Relaxed structures from a DFT study of the gas-phase silylation Ir(MeCp)(cod) + SiH4 → Ir(SiH3)(cod) + MeCpH; MeCpH: 1-methylcyclopentadiene, cod: 1,5-cyclooctadiene

They can include metastable forms and fragments. Learned potentials proposed many of the starting structures.

The products' complex (14 C, 23 H, 1 Ir and 1 Si atoms, singlet), relaxed in ωB97X-D3(BJ):
39
pbc="F F F"
Ir 0.035 -0.344 -0.274
C 2.58 0.954 -1.943
H 2.97 1.421 -1.025
H 1.997 1.71 -2.489
H 3.441 0.673 -2.574
C 1.73 -0.245 -1.631
C 2.034 -1.171 -0.553
H 2.803 -1.059 0.212
C 1.083 -2.225 -0.63
H 0.993 -3.057 0.067
C 0.222 -1.917 -1.752
H -0.58 -2.588 -2.067
C 1.065 -1.09 -2.723
H 1.786 -1.689 -3.318
C -0.181 1.562 0.746
H 0.162 2.386 0.112
C 0.845 0.8 1.368
H 1.87 1.111 1.135
C 0.708 0.07 2.693
H 0.77 0.785 3.535
H 1.581 -0.596 2.791
C -0.57 -0.773 2.767
H -1.395 -0.194 3.209
H -0.412 -1.627 3.444
C -0.991 -1.292 1.393
H -0.946 -2.378 1.271
C -1.943 -0.612 0.585
H -2.573 -1.225 -0.069
C -2.584 0.685 1.053
H -3.252 1.044 0.258
H -3.229 0.477 1.925
C -1.553 1.78 1.389
H -1.94 2.754 1.056
H -1.419 1.868 2.479
Si -1.17 0.882 -1.925
H -0.283 1.664 -2.843
H -2.116 1.918 -1.417
H -2.003 0.032 -2.835
H 0.466 -0.49 -3.422

An intermediate (14 C, 23 H, 1 Ir and 1 Si atoms, singlet), relaxed in ωB97X-D3(BJ):
39
pbc="F F F"
Ir 0.655 0.426 -0.509
C -1.439 -2.7 -1.933
H -1.365 -3.126 -2.948
H -1.954 -3.433 -1.294
H -2.064 -1.797 -2.017
C -0.078 -2.368 -1.408
C 0.614 -3.015 -0.406
H 0.234 -3.837 0.205
C 1.885 -2.366 -0.235
H 2.648 -2.647 0.495
C 2.014 -1.351 -1.183
H 2.943 -0.848 -1.452
C 0.743 -1.253 -1.895
H 0.689 -0.94 -2.942
C -1.278 -0.029 0.621
H -1.838 -0.733 -0.002
C -0.242 -0.544 1.383
H -0.056 -1.612 1.282
C 0.333 0.125 2.621
H 0.634 -0.66 3.332
H -0.451 0.703 3.13
C 1.552 1.013 2.316
H 1.707 1.749 3.128
H 2.456 0.385 2.295
C 1.464 1.732 0.983
H 2.421 2.13 0.627
C 0.296 2.339 0.463
H 0.471 3.142 -0.257
C -1.031 2.447 1.207
H -0.844 2.524 2.288
H -1.517 3.392 0.923
C -1.984 1.284 0.892
H -2.58 1.534 0.001
H -2.711 1.139 1.712
Si -0.703 1.353 -2.152
H -0.118 1.313 -3.522
H 1.589 1.172 -1.563
H -1.984 0.584 -2.249
H -1.108 2.774 -1.937
